Relaxed structures from a DFT study of an adlayer of SiCl on Mo/Si-terminated tetragonal MoSi2(110)

They can include metastable forms and reference structures, such as a clean host or a free molecule. Learned potentials proposed many of the starting structures, and made any amorphous part.

A slab (Cl7Mo28Si63), relaxed in rev-vdW-DF2 with the first 42 atoms held:
98
Lattice="12.0174 0 0 -6.0044 10.4182 0 0 0 25" pbc="T T F"
Si 10.746 0.245 6
Mo 8.155 0.744 6
Si 5.564 1.243 6
Si 3.021 1.733 6
Mo 0.43 2.232 6
Si 9.857 2.732 6
Si 7.314 3.222 6
Mo 4.723 3.721 6
Si 2.132 4.22 6
Si -0.411 4.71 6
Mo -3.002 5.209 6
Si 6.424 5.708 6
Si 3.881 6.198 6
Mo 1.29 6.697 6
Si -1.301 7.197 6
Si -3.844 7.686 6
Mo 5.583 8.186 6
Si 2.992 8.685 6
Si 0.449 9.175 6
Mo -2.142 9.674 6
Si -4.733 10.173 6
Mo 0 0 8.274
Si 9.426 0.499 8.274
Si 6.884 0.989 8.274
Mo 4.293 1.488 8.274
Si 1.702 1.988 8.274
Si -0.841 2.477 8.274
Mo 8.585 2.977 8.274
Si 5.994 3.476 8.274
Si 3.451 3.966 8.274
Mo 0.86 4.465 8.274
Si -1.731 4.964 8.274
Si 7.744 5.454 8.274
Mo 5.153 5.953 8.274
Si 2.562 6.452 8.274
Si 0.019 6.942 8.274
Mo -2.572 7.441 8.274
Si 6.854 7.941 8.274
Si 4.312 8.431 8.274
Mo 1.721 8.93 8.274
Si -0.871 9.429 8.274
Si -3.413 9.919 8.274
Mo 8.157 0.752 10.534
Mo 0.432 2.225 10.538
Mo 4.726 3.705 10.524
Si -0.409 4.713 10.511
Si 6.404 5.712 10.528
Si 3.863 6.193 10.548
Mo 1.287 6.705 10.517
Mo 5.598 8.203 10.513
Si 2.971 8.698 10.511
Mo -2.14 9.681 10.504
Si 10.755 0.258 10.556
Si 5.581 1.235 10.562
Si 3.018 1.737 10.586
Si 9.86 2.732 10.594
Si 7.291 3.223 10.581
Si 2.161 4.206 10.571
Mo 9.011 5.197 10.581
Si -1.29 7.203 10.594
Si -3.832 7.686 10.564
Si 0.413 9.181 10.556
Si -4.702 10.173 10.557
Si 4.205 8.338 12.646
Mo 4.278 1.459 12.74
Mo 0.915 4.447 12.707
Mo 5.126 5.994 12.683
Mo -2.572 7.428 12.742
Mo 1.746 8.95 12.728
Si 9.418 0.492 12.774
Si 6.838 0.997 12.845
Si -0.814 2.545 12.84
Mo 8.601 2.973 12.829
Si -1.488 5.059 12.807
Si 7.573 5.517 12.774
Si 6.886 7.956 12.803
Mo 6 10.416 12.773
Si 1.725 1.902 12.873
Si 5.954 3.488 12.872
Si 3.51 4.069 12.942
Si 2.516 6.456 12.873
Si 0.095 6.973 12.9
Si -0.901 9.414 12.859
Si -3.364 9.865 12.862
Si 9 5.07 14.478
Si 5.333 8.784 14.685
Si 9.188 1.93 14.935
Si 3.662 2.455 14.9
Si 1.766 3.809 14.893
Si 2.902 9.042 14.899
Si 11.267 0.91 14.956
Cl 6.293 7.961 16.335
Cl -2.917 5.265 16.525
Cl 8.169 1.739 16.725
Cl 4.708 2.677 16.684
Cl 0.283 1.116 16.755
Cl 1.383 4.653 16.752
Cl 2.345 8.4 16.791

A slab (Cl9Mo28Si65), relaxed in rev-vdW-DF2 with the first 42 atoms held:
102
Lattice="12.0174 0 0 -6.0044 10.4182 0 0 0 25" pbc="T T F"
Si 10.746 0.245 6
Mo 8.155 0.744 6
Si 5.564 1.243 6
Si 3.021 1.733 6
Mo 0.43 2.232 6
Si 9.857 2.732 6
Si 7.314 3.222 6
Mo 4.723 3.721 6
Si 2.132 4.22 6
Si -0.411 4.71 6
Mo -3.002 5.209 6
Si 6.424 5.708 6
Si 3.881 6.198 6
Mo 1.29 6.697 6
Si -1.301 7.197 6
Si -3.844 7.686 6
Mo 5.583 8.186 6
Si 2.992 8.685 6
Si 0.449 9.175 6
Mo -2.142 9.674 6
Si -4.733 10.173 6
Mo 0 0 8.274
Si 9.426 0.499 8.274
Si 6.884 0.989 8.274
Mo 4.293 1.488 8.274
Si 1.702 1.988 8.274
Si -0.841 2.477 8.274
Mo 8.585 2.977 8.274
Si 5.994 3.476 8.274
Si 3.451 3.966 8.274
Mo 0.86 4.465 8.274
Si -1.731 4.964 8.274
Si 7.744 5.454 8.274
Mo 5.153 5.953 8.274
Si 2.562 6.452 8.274
Si 0.019 6.942 8.274
Mo -2.572 7.441 8.274
Si 6.854 7.941 8.274
Si 4.312 8.431 8.274
Mo 1.721 8.93 8.274
Si -0.871 9.429 8.274
Si -3.413 9.919 8.274
Si 10.756 0.234 10.534
Mo 8.152 0.744 10.498
Si 5.567 1.244 10.52
Mo 0.435 2.214 10.533
Si 9.866 2.724 10.52
Mo 4.727 3.724 10.527
Si 2.15 4.226 10.544
Si -0.41 4.72 10.541
Mo -2.998 5.204 10.515
Si 3.865 6.215 10.547
Mo 1.298 6.712 10.518
Mo 5.584 8.205 10.537
Mo -2.145 9.667 10.54
Si 3.012 1.733 10.566
Si 7.289 3.24 10.568
Si 6.441 5.698 10.592
Si -1.289 7.19 10.586
Si -3.862 7.677 10.564
Si 3.005 8.686 10.6
Si 0.438 9.168 10.581
Si -4.716 10.166 10.614
Si 9.46 0.467 12.713
Si 6.792 0.988 12.722
Mo 4.24 1.506 12.73
Mo 8.588 2.915 12.701
Mo 0.875 4.461 12.715
Mo 5.18 5.947 12.726
Mo 1.722 8.976 12.747
Si 1.74 2.025 12.84
Si -0.879 2.515 12.757
Si 3.453 4.008 12.804
Si -1.731 4.924 12.753
Si 2.605 6.51 12.833
Mo -2.538 7.378 12.769
Mo 12.006 0.008 12.854
Si 7.745 5.502 12.935
Si 0.082 6.99 12.892
Si 6.83 7.927 12.871
Si 4.359 8.392 12.945
Si -0.876 9.447 12.881
Si -3.349 9.801 12.904
Si 5.93 3.379 12.985
Si 8.868 1.648 14.941
Si 0.637 3.235 14.925
Si 7.879 3.841 14.941
Si 5.929 5.125 14.906
Si 0.367 5.628 14.988
Si -1.72 6.787 15.045
Si -4.563 10.306 14.952
Si 3.428 1.243 15.072
Si 11.242 1.298 15.155
Cl 1.912 9.972 15.265
Cl 2.519 3.138 16.236
Cl 1.843 6.452 16.222
Cl -4.773 8.643 16.202
Cl -2.804 4.895 16.366
Cl 4.664 0.822 16.695
Cl -1.466 7.908 16.777
Cl 5.289 5.403 16.86
Cl 11.39 0.791 17.219

A slab (Cl9Mo28Si65), relaxed in rev-vdW-DF2 with the first 42 atoms held:
102
Lattice="12.0174 0 0 -6.0044 10.4182 0 0 0 25" pbc="T T F"
Si 10.746 0.245 6
Mo 8.155 0.744 6
Si 5.564 1.243 6
Si 3.021 1.733 6
Mo 0.43 2.232 6
Si 9.857 2.732 6
Si 7.314 3.222 6
Mo 4.723 3.721 6
Si 2.132 4.22 6
Si -0.411 4.71 6
Mo -3.002 5.209 6
Si 6.424 5.708 6
Si 3.881 6.198 6
Mo 1.29 6.697 6
Si -1.301 7.197 6
Si -3.844 7.686 6
Mo 5.583 8.186 6
Si 2.992 8.685 6
Si 0.449 9.175 6
Mo -2.142 9.674 6
Si -4.733 10.173 6
Mo 0 0 8.274
Si 9.426 0.499 8.274
Si 6.884 0.989 8.274
Mo 4.293 1.488 8.274
Si 1.702 1.988 8.274
Si -0.841 2.477 8.274
Mo 8.585 2.977 8.274
Si 5.994 3.476 8.274
Si 3.451 3.966 8.274
Mo 0.86 4.465 8.274
Si -1.731 4.964 8.274
Si 7.744 5.454 8.274
Mo 5.153 5.953 8.274
Si 2.562 6.452 8.274
Si 0.019 6.942 8.274
Mo -2.572 7.441 8.274
Si 6.854 7.941 8.274
Si 4.312 8.431 8.274
Mo 1.721 8.93 8.274
Si -0.871 9.429 8.274
Si -3.413 9.919 8.274
Si 10.741 0.249 10.532
Mo 8.153 0.755 10.525
Mo 0.431 2.23 10.512
Mo 4.739 3.709 10.515
Si 2.14 4.221 10.495
Si -0.427 4.711 10.501
Si 6.418 5.701 10.522
Mo 1.283 6.696 10.512
Mo 5.585 8.172 10.525
Si 0.451 9.184 10.521
Si -4.736 10.169 10.521
Si 5.581 1.24 10.6
Si 3.016 1.728 10.58
Si 9.856 2.731 10.604
Si 7.312 3.214 10.576
Mo 9.006 5.19 10.573
Si 3.863 6.198 10.564
Si -1.304 7.202 10.611
Si -3.839 7.683 10.609
Si 3.01 8.687 10.557
Mo -2.141 9.698 10.584
Si 3.392 3.953 12.643
Mo 11.983 0.011 12.704
Mo 0.904 4.463 12.657
Mo 5.089 5.921 12.749
Mo 1.783 8.935 12.717
Si 9.444 0.512 12.77
Mo 4.279 1.534 12.834
Si 1.698 1.986 12.827
Mo 8.615 2.986 12.844
Si 6.011 3.471 12.836
Si -1.532 5.025 12.802
Si 7.582 5.529 12.777
Mo -2.569 7.437 12.793
Si -0.701 9.34 12.807
Si -3.605 9.862 12.819
Si 6.911 1.003 12.892
Si -0.793 2.549 12.859
Si 2.557 6.516 12.859
Si 0.094 6.961 12.868
Si 6.801 7.918 12.878
Si 4.331 8.365 12.866
Si 8.984 5.178 14.51
Si -2.106 9.816 14.515
Si 4.437 2.917 14.881
Si 1.626 5.099 14.865
Si 2.859 9.504 14.91
Si -0.275 1.26 14.992
Si 9.435 1.879 14.964
Si 5.286 9.428 15.019
Si 3.985 5.308 15.052
Cl 6.597 8.299 16.174
Cl 1.229 2.011 16.254
Cl 8.837 5.515 16.526
Cl 0.579 5.766 16.521
Cl -1.987 9.583 16.547
Cl 5.556 2.407 16.553
Cl 1.997 9.182 16.772
Cl 8.896 2.147 16.957
Cl 4.44 5.872 17.01

A slab (Cl9Mo28Si65), relaxed in rev-vdW-DF2 with the first 42 atoms held:
102
Lattice="12.0174 0 0 -6.0044 10.4182 0 0 0 25" pbc="T T F"
Si 10.746 0.245 6
Mo 8.155 0.744 6
Si 5.564 1.243 6
Si 3.021 1.733 6
Mo 0.43 2.232 6
Si 9.857 2.732 6
Si 7.314 3.222 6
Mo 4.723 3.721 6
Si 2.132 4.22 6
Si -0.411 4.71 6
Mo -3.002 5.209 6
Si 6.424 5.708 6
Si 3.881 6.198 6
Mo 1.29 6.697 6
Si -1.301 7.197 6
Si -3.844 7.686 6
Mo 5.583 8.186 6
Si 2.992 8.685 6
Si 0.449 9.175 6
Mo -2.142 9.674 6
Si -4.733 10.173 6
Mo 0 0 8.274
Si 9.426 0.499 8.274
Si 6.884 0.989 8.274
Mo 4.293 1.488 8.274
Si 1.702 1.988 8.274
Si -0.841 2.477 8.274
Mo 8.585 2.977 8.274
Si 5.994 3.476 8.274
Si 3.451 3.966 8.274
Mo 0.86 4.465 8.274
Si -1.731 4.964 8.274
Si 7.744 5.454 8.274
Mo 5.153 5.953 8.274
Si 2.562 6.452 8.274
Si 0.019 6.942 8.274
Mo -2.572 7.441 8.274
Si 6.854 7.941 8.274
Si 4.312 8.431 8.274
Mo 1.721 8.93 8.274
Si -0.871 9.429 8.274
Si -3.413 9.919 8.274
Si 10.738 0.244 10.547
Mo 8.151 0.748 10.52
Mo 0.432 2.22 10.537
Si 9.827 2.73 10.549
Mo 4.735 3.707 10.524
Si 2.145 4.222 10.523
Si -0.422 4.724 10.508
Si 6.419 5.703 10.525
Mo 1.287 6.694 10.528
Mo 5.588 8.187 10.533
Si 0.442 9.177 10.508
Si -4.737 10.161 10.516
Si 5.582 1.241 10.594
Si 3.032 1.724 10.56
Si 7.303 3.213 10.575
Mo 9.006 5.185 10.582
Si 3.869 6.197 10.561
Si -1.31 7.204 10.602
Si -3.843 7.68 10.616
Si 3.02 8.682 10.552
Mo -2.141 9.697 10.58
Si -0.887 2.613 12.673
Si 3.417 3.938 12.704
Mo 0.911 4.442 12.697
Mo 5.103 5.923 12.735
Mo 1.761 8.942 12.7
Mo 11.975 0.023 12.766
Si 9.406 0.5 12.755
Mo 4.293 1.519 12.832
Si 1.749 1.974 12.779
Mo 8.621 2.944 12.846
Si 6.028 3.479 12.833
Si -1.521 5.059 12.849
Si 7.593 5.547 12.792
Si 0.066 6.973 12.842
Mo -2.561 7.443 12.787
Si -0.708 9.355 12.813
Si -3.609 9.84 12.792
Si 6.901 1.019 12.876
Si 2.565 6.525 12.857
Si 6.794 7.918 12.91
Si 4.348 8.354 12.898
Si 8.964 5.137 14.536
Si -2.144 9.78 14.509
Si 0.106 1.79 14.663
Si 1.827 5.162 14.848
Si 4.611 2.818 14.935
Si 2.596 9.265 14.918
Si 9.713 2.034 14.977
Si 4.847 9.951 14.975
Si 4.199 5.175 15.058
Cl 1.34 2.072 16.326
Cl 5.788 2.12 16.509
Cl 8.723 5.586 16.522
Cl 0.721 5.801 16.489
Cl -2.221 9.548 16.543
Cl 1.831 9.231 16.83
Cl 5.732 9.47 16.791
Cl 4.773 5.958 16.908
Cl 9.228 2.233 16.989

A slab (Cl10Mo28Si66), relaxed in rev-vdW-DF2 with the first 42 atoms held:
104
Lattice="12.0174 0 0 -6.0044 10.4182 0 0 0 25" pbc="T T F"
Si 10.746 0.245 6
Mo 8.155 0.744 6
Si 5.564 1.243 6
Si 3.021 1.733 6
Mo 0.43 2.232 6
Si 9.857 2.732 6
Si 7.314 3.222 6
Mo 4.723 3.721 6
Si 2.132 4.22 6
Si -0.411 4.71 6
Mo -3.002 5.209 6
Si 6.424 5.708 6
Si 3.881 6.198 6
Mo 1.29 6.697 6
Si -1.301 7.197 6
Si -3.844 7.686 6
Mo 5.583 8.186 6
Si 2.992 8.685 6
Si 0.449 9.175 6
Mo -2.142 9.674 6
Si -4.733 10.173 6
Mo 0 0 8.274
Si 9.426 0.499 8.274
Si 6.884 0.989 8.274
Mo 4.293 1.488 8.274
Si 1.702 1.988 8.274
Si -0.841 2.477 8.274
Mo 8.585 2.977 8.274
Si 5.994 3.476 8.274
Si 3.451 3.966 8.274
Mo 0.86 4.465 8.274
Si -1.731 4.964 8.274
Si 7.744 5.454 8.274
Mo 5.153 5.953 8.274
Si 2.562 6.452 8.274
Si 0.019 6.942 8.274
Mo -2.572 7.441 8.274
Si 6.854 7.941 8.274
Si 4.312 8.431 8.274
Mo 1.721 8.93 8.274
Si -0.871 9.429 8.274
Si -3.413 9.919 8.274
Si 10.761 0.246 10.524
Mo 8.152 0.731 10.53
Si 3.008 1.735 10.544
Mo 0.426 2.242 10.541
Mo 4.73 3.714 10.503
Si 2.133 4.216 10.546
Si -0.412 4.713 10.527
Si 6.423 5.697 10.523
Si 3.889 6.192 10.505
Mo 1.283 6.711 10.537
Mo 5.581 8.184 10.527
Si 5.582 1.24 10.563
Si 9.858 2.722 10.604
Si 7.31 3.208 10.58
Mo 9.012 5.186 10.594
Si -1.324 7.213 10.564
Si -3.861 7.695 10.57
Si 2.999 8.692 10.557
Si 0.427 9.178 10.599
Mo -2.132 9.675 10.558
Si -4.707 10.167 10.553
Si 9.465 0.499 12.666
Mo 4.284 1.546 12.725
Si 3.438 3.947 12.729
Mo 5.112 5.91 12.707
Si 2.646 6.44 12.654
Si -0.054 6.955 12.745
Mo 6.013 10.413 12.718
Si 1.719 1.989 12.836
Si 6.017 3.495 12.829
Mo 0.932 4.514 12.776
Si -1.551 4.94 12.838
Si 7.565 5.536 12.781
Mo -2.608 7.37 12.771
Si 4.324 8.35 12.838
Mo 1.737 8.922 12.839
Si -3.398 9.927 12.842
Si 6.908 1.026 12.882
Si -0.777 2.549 12.896
Mo 8.6 2.943 12.858
Si 6.85 7.946 12.854
Si -0.787 9.621 13.073
Si 8.934 5.136 14.52
Si 1.435 7.199 14.701
Si -1.87 8.491 14.818
Si -0.393 1.246 14.924
Si 4.716 2.547 14.91
Si 5.151 9.299 14.899
Si 9.262 1.786 15.099
Si 4.49 4.897 15.09
Si 2.046 4.953 15.105
Si 2.781 9.787 15.066
Cl -0.433 7.388 16.123
Cl 0.994 1.592 16.411
Cl 5.792 1.625 16.438
Cl 6.187 8.359 16.4
Cl -2.716 9.545 16.37
Cl 8.661 5.551 16.505
Cl 2.265 9.198 17.03
Cl 9.101 2.347 17.109
Cl 1.372 4.698 17.076
Cl 5.019 5.396 17.054

A slab (Cl10Mo28Si66), relaxed in rev-vdW-DF2 with the first 42 atoms held:
104
Lattice="12.0174 0 0 -6.0044 10.4182 0 0 0 25" pbc="T T F"
Si 10.746 0.245 6
Mo 8.155 0.744 6
Si 5.564 1.243 6
Si 3.021 1.733 6
Mo 0.43 2.232 6
Si 9.857 2.732 6
Si 7.314 3.222 6
Mo 4.723 3.721 6
Si 2.132 4.22 6
Si -0.411 4.71 6
Mo -3.002 5.209 6
Si 6.424 5.708 6
Si 3.881 6.198 6
Mo 1.29 6.697 6
Si -1.301 7.197 6
Si -3.844 7.686 6
Mo 5.583 8.186 6
Si 2.992 8.685 6
Si 0.449 9.175 6
Mo -2.142 9.674 6
Si -4.733 10.173 6
Mo 0 0 8.274
Si 9.426 0.499 8.274
Si 6.884 0.989 8.274
Mo 4.293 1.488 8.274
Si 1.702 1.988 8.274
Si -0.841 2.477 8.274
Mo 8.585 2.977 8.274
Si 5.994 3.476 8.274
Si 3.451 3.966 8.274
Mo 0.86 4.465 8.274
Si -1.731 4.964 8.274
Si 7.744 5.454 8.274
Mo 5.153 5.953 8.274
Si 2.562 6.452 8.274
Si 0.019 6.942 8.274
Mo -2.572 7.441 8.274
Si 6.854 7.941 8.274
Si 4.312 8.431 8.274
Mo 1.721 8.93 8.274
Si -0.871 9.429 8.274
Si -3.413 9.919 8.274
Si 5.586 1.244 10.542
Mo 0.432 2.218 10.54
Si 9.864 2.718 10.536
Mo 4.731 3.725 10.522
Si 2.147 4.222 10.541
Si 3.861 6.213 10.521
Mo 1.296 6.704 10.523
Si -3.866 7.701 10.529
Mo 5.59 8.206 10.519
Si 0.427 9.162 10.544
Mo -2.144 9.68 10.531
Si 10.742 0.241 10.557
Mo 8.159 0.733 10.561
Si 3.016 1.735 10.562
Si 7.291 3.24 10.574
Si -0.417 4.716 10.557
Mo 9.015 5.204 10.551
Si 6.434 5.695 10.563
Si -1.29 7.191 10.569
Si 3.014 8.676 10.575
Si -4.721 10.18 10.592
Mo 4.264 1.501 12.725
Mo 0.875 4.445 12.733
Mo 5.154 5.966 12.69
Mo -2.553 7.441 12.724
Mo 12.008 0.008 12.826
Si 9.412 0.344 12.843
Si 6.84 0.965 12.821
Si 1.747 2.015 12.847
Si -0.874 2.49 12.768
Mo 8.582 2.964 12.752
Si 3.468 3.976 12.798
Si -1.742 4.917 12.82
Si 2.614 6.41 12.801
Si 6.825 7.955 12.837
Mo 1.706 8.878 12.768
Si -0.867 9.454 12.84
Si 7.713 5.597 12.856
Si 0.024 6.974 12.889
Si 4.381 8.389 12.89
Si -3.382 9.834 12.873
Si 5.937 3.39 12.963
Si 9.097 1.666 14.802
Si 7.835 4.146 14.805
Si 3.436 0.947 14.945
Si 5.793 5.204 14.888
Si 0.043 5.467 14.9
Si -1.779 6.905 14.94
Si -4.662 10.264 14.937
Si 0.838 3.227 14.993
Si 2.162 8.351 15.014
Si -0.623 1.408 15.249
Cl -4.833 8.649 16.246
Cl 3.796 8.724 16.221
Cl 7.749 1.183 16.336
Cl 1.558 6.601 16.291
Cl 2.45 3.364 16.382
Cl 8.939 4.467 16.579
Cl 4.391 0.575 16.747
Cl 5.198 5.407 16.866
Cl -1.686 7.666 16.869
Cl -0.547 1.02 17.344

A slab (Cl10Mo28Si66), relaxed in rev-vdW-DF2 with the first 42 atoms held:
104
Lattice="12.0174 0 0 -6.0044 10.4182 0 0 0 25" pbc="T T F"
Si 10.746 0.245 6
Mo 8.155 0.744 6
Si 5.564 1.243 6
Si 3.021 1.733 6
Mo 0.43 2.232 6
Si 9.857 2.732 6
Si 7.314 3.222 6
Mo 4.723 3.721 6
Si 2.132 4.22 6
Si -0.411 4.71 6
Mo -3.002 5.209 6
Si 6.424 5.708 6
Si 3.881 6.198 6
Mo 1.29 6.697 6
Si -1.301 7.197 6
Si -3.844 7.686 6
Mo 5.583 8.186 6
Si 2.992 8.685 6
Si 0.449 9.175 6
Mo -2.142 9.674 6
Si -4.733 10.173 6
Mo 0 0 8.274
Si 9.426 0.499 8.274
Si 6.884 0.989 8.274
Mo 4.293 1.488 8.274
Si 1.702 1.988 8.274
Si -0.841 2.477 8.274
Mo 8.585 2.977 8.274
Si 5.994 3.476 8.274
Si 3.451 3.966 8.274
Mo 0.86 4.465 8.274
Si -1.731 4.964 8.274
Si 7.744 5.454 8.274
Mo 5.153 5.953 8.274
Si 2.562 6.452 8.274
Si 0.019 6.942 8.274
Mo -2.572 7.441 8.274
Si 6.854 7.941 8.274
Si 4.312 8.431 8.274
Mo 1.721 8.93 8.274
Si -0.871 9.429 8.274
Si -3.413 9.919 8.274
Mo 8.153 0.729 10.534
Si 5.577 1.241 10.539
Mo 0.434 2.216 10.542
Si 9.859 2.717 10.533
Mo 4.735 3.719 10.531
Si 2.151 4.224 10.541
Si -0.413 4.718 10.54
Mo -3.001 5.206 10.521
Si 3.866 6.214 10.529
Mo 1.298 6.71 10.514
Mo 5.591 8.206 10.523
Si 0.424 9.171 10.548
Mo -2.15 9.676 10.538
Si 10.741 0.237 10.566
Si 3.016 1.733 10.57
Si 7.294 3.236 10.57
Si 6.442 5.696 10.575
Si -1.294 7.192 10.566
Si -3.867 7.688 10.55
Si 3.021 8.685 10.578
Si -4.725 10.174 10.613
Mo 4.255 1.499 12.748
Mo 8.593 2.947 12.72
Mo 0.882 4.471 12.708
Mo 5.168 5.953 12.702
Mo -2.547 7.408 12.735
Mo 1.722 8.924 12.744
Si 6.814 0.957 12.786
Si 1.742 2.023 12.842
Si -0.875 2.518 12.764
Si 3.462 3.999 12.797
Si -1.732 4.939 12.754
Si 2.623 6.467 12.808
Mo 11.992 0.017 12.865
Si 9.407 0.463 12.884
Si 7.736 5.549 12.91
Si 0.046 6.975 12.853
Si 6.824 7.941 12.858
Si 4.371 8.386 12.9
Si -0.877 9.438 12.866
Si -3.356 9.817 12.905
Si 5.943 3.385 12.973
Si 0.725 3.3 14.928
Si 7.874 4.052 14.905
Si 5.834 5.17 14.895
Si 3.423 1.169 15.049
Si 9.07 1.969 14.975
Si 0.239 5.642 14.969
Si -1.8 6.854 15.018
Si 2.215 9.153 15.027
Si -4.585 10.293 14.952
Si -0.641 1.402 15.22
Cl 7.631 0.602 16.208
Cl 2.474 3.297 16.231
Cl 3.893 8.738 16.154
Cl -4.753 8.672 16.265
Cl -2.921 5.232 16.398
Cl 1.6 6.462 16.36
Cl -1.386 8.113 16.634
Cl 4.392 0.896 16.876
Cl 5.218 5.384 16.869
Cl -0.455 1.042 17.317

A slab (Cl10Mo28Si66), relaxed in rev-vdW-DF2 with the first 42 atoms held:
104
Lattice="12.0174 0 0 -6.0044 10.4182 0 0 0 25" pbc="T T F"
Si 10.746 0.245 6
Mo 8.155 0.744 6
Si 5.564 1.243 6
Si 3.021 1.733 6
Mo 0.43 2.232 6
Si 9.857 2.732 6
Si 7.314 3.222 6
Mo 4.723 3.721 6
Si 2.132 4.22 6
Si -0.411 4.71 6
Mo -3.002 5.209 6
Si 6.424 5.708 6
Si 3.881 6.198 6
Mo 1.29 6.697 6
Si -1.301 7.197 6
Si -3.844 7.686 6
Mo 5.583 8.186 6
Si 2.992 8.685 6
Si 0.449 9.175 6
Mo -2.142 9.674 6
Si -4.733 10.173 6
Mo 0 0 8.274
Si 9.426 0.499 8.274
Si 6.884 0.989 8.274
Mo 4.293 1.488 8.274
Si 1.702 1.988 8.274
Si -0.841 2.477 8.274
Mo 8.585 2.977 8.274
Si 5.994 3.476 8.274
Si 3.451 3.966 8.274
Mo 0.86 4.465 8.274
Si -1.731 4.964 8.274
Si 7.744 5.454 8.274
Mo 5.153 5.953 8.274
Si 2.562 6.452 8.274
Si 0.019 6.942 8.274
Mo -2.572 7.441 8.274
Si 6.854 7.941 8.274
Si 4.312 8.431 8.274
Mo 1.721 8.93 8.274
Si -0.871 9.429 8.274
Si -3.413 9.919 8.274
Si 10.763 0.253 10.533
Mo 8.169 0.746 10.498
Si 5.584 1.239 10.489
Si 3.032 1.732 10.491
Mo 0.436 2.212 10.535
Si 9.845 2.749 10.481
Si 7.307 3.222 10.513
Mo 4.72 3.719 10.511
Si 2.138 4.215 10.523
Mo -3.005 5.215 10.546
Si -0.427 4.731 10.558
Si 6.418 5.686 10.564
Si 3.867 6.203 10.604
Mo 1.294 6.702 10.594
Si -1.3 7.2 10.616
Si -3.857 7.695 10.569
Mo 5.577 8.197 10.596
Si 2.991 8.672 10.597
Si 0.452 9.161 10.594
Mo -2.144 9.669 10.561
Si -4.71 10.159 10.609
Si -0.949 2.498 12.636
Si 9.447 0.551 12.73
Si 6.836 0.975 12.685
Mo 4.338 1.52 12.69
Si 1.802 1.986 12.698
Mo 8.559 2.948 12.723
Si 6.008 3.425 12.72
Mo 0.81 4.352 12.739
Si 3.432 3.906 12.774
Si -1.751 4.954 12.836
Mo 5.118 5.803 12.84
Mo -2.625 7.428 12.83
Si 6.788 7.634 12.784
Si 4.373 8.7 12.821
Mo 1.767 9.002 12.803
Mo 0.032 0.121 12.91
Si 7.746 5.401 12.889
Si 2.433 6.229 12.884
Si -0.865 9.473 12.883
Si -3.245 10.075 12.92
Si -0.01 7.124 12.992
Si 3.7 7.282 14.439
Si -4.471 8.939 14.444
Si 0.551 2.633 14.651
Si 0.197 5.496 14.841
Si 8.814 1.695 14.986
Si 4.476 2.314 15.044
Si 7.738 3.752 15.047
Si -1.744 6.716 15.032
Si 5.411 4.495 15.145
Si 11.049 0.939 15.208
Cl 1.602 10.177 15.225
Cl 2.216 2.326 16.102
Cl 8.897 5.046 16.411
Cl 3.689 7.945 16.374
Cl -4.638 8.446 16.424
Cl 1.317 5.583 16.592
Cl -1.353 7.978 16.652
Cl 5.129 1.298 16.761
Cl 5.363 5.209 17.123
Cl 11.303 0.475 17.223

A slab (Cl11Mo28Si67), relaxed in rev-vdW-DF2 with the first 42 atoms held:
106
Lattice="12.0174 0 0 -6.0044 10.4182 0 0 0 25" pbc="T T F"
Si 10.746 0.245 6
Mo 8.155 0.744 6
Si 5.564 1.243 6
Si 3.021 1.733 6
Mo 0.43 2.232 6
Si 9.857 2.732 6
Si 7.314 3.222 6
Mo 4.723 3.721 6
Si 2.132 4.22 6
Si -0.411 4.71 6
Mo -3.002 5.209 6
Si 6.424 5.708 6
Si 3.881 6.198 6
Mo 1.29 6.697 6
Si -1.301 7.197 6
Si -3.844 7.686 6
Mo 5.583 8.186 6
Si 2.992 8.685 6
Si 0.449 9.175 6
Mo -2.142 9.674 6
Si -4.733 10.173 6
Mo 0 0 8.274
Si 9.426 0.499 8.274
Si 6.884 0.989 8.274
Mo 4.293 1.488 8.274
Si 1.702 1.988 8.274
Si -0.841 2.477 8.274
Mo 8.585 2.977 8.274
Si 5.994 3.476 8.274
Si 3.451 3.966 8.274
Mo 0.86 4.465 8.274
Si -1.731 4.964 8.274
Si 7.744 5.454 8.274
Mo 5.153 5.953 8.274
Si 2.562 6.452 8.274
Si 0.019 6.942 8.274
Mo -2.572 7.441 8.274
Si 6.854 7.941 8.274
Si 4.312 8.431 8.274
Mo 1.721 8.93 8.274
Si -0.871 9.429 8.274
Si -3.413 9.919 8.274
Si 10.757 0.251 10.517
Mo 8.146 0.737 10.545
Mo 4.728 3.716 10.502
Si 2.138 4.21 10.538
Si -0.41 4.708 10.542
Si 6.43 5.716 10.513
Si 3.872 6.201 10.515
Mo 1.284 6.709 10.535
Mo 5.585 8.194 10.525
Si 2.999 8.682 10.539
Si -4.705 10.167 10.536
Si 5.564 1.253 10.553
Si 3.017 1.728 10.566
Mo 0.426 2.232 10.554
Si 9.849 2.727 10.607
Si 7.318 3.215 10.563
Mo 9.01 5.178 10.627
Si -1.313 7.2 10.567
Si -3.851 7.699 10.567
Si 0.43 9.156 10.553
Mo -2.126 9.68 10.566
Mo 0.008 0.011 12.702
Si 9.46 0.526 12.68
Si 6.863 0.876 12.749
Si 5.985 3.619 12.698
Mo 0.933 4.479 12.741
Mo 5.099 5.97 12.685
Si 2.611 6.434 12.729
Mo 4.329 1.564 12.798
Si 3.45 3.953 12.764
Si 7.554 5.597 12.826
Si -0.031 6.912 12.768
Mo -2.595 7.406 12.779
Si 6.845 7.968 12.84
Si 4.303 8.376 12.814
Mo 1.746 8.895 12.821
Si -3.41 9.955 12.823
Si 1.74 2 12.86
Si -0.791 2.548 12.883
Si -1.541 4.945 12.897
Si -0.842 9.513 12.944
Mo 8.54 2.928 12.987
Si 6.511 2.23 14.646
Si 8.947 5.218 14.552
Si -1.985 8.646 14.794
Si 5.273 9.271 14.85
Si -0.272 1.208 14.907
Si 1.354 7.517 14.863
Si 4.209 5.278 15.029
Si 2.915 9.748 15.012
Si 9.484 1.785 15.139
Si 4.314 2.887 15.069
Si 1.773 5.254 15.097
Cl 6.642 0.688 16.161
Cl -0.51 7.81 16.247
Cl -2.896 9.755 16.248
Cl 6.278 8.34 16.369
Cl 0.871 1.667 16.531
Cl 8.701 5.596 16.55
Cl 2.601 8.653 16.897
Cl 3.908 2.364 17.049
Cl 1.083 4.867 17.042
Cl 4.808 5.647 17.005
Cl 9.338 2.376 17.137
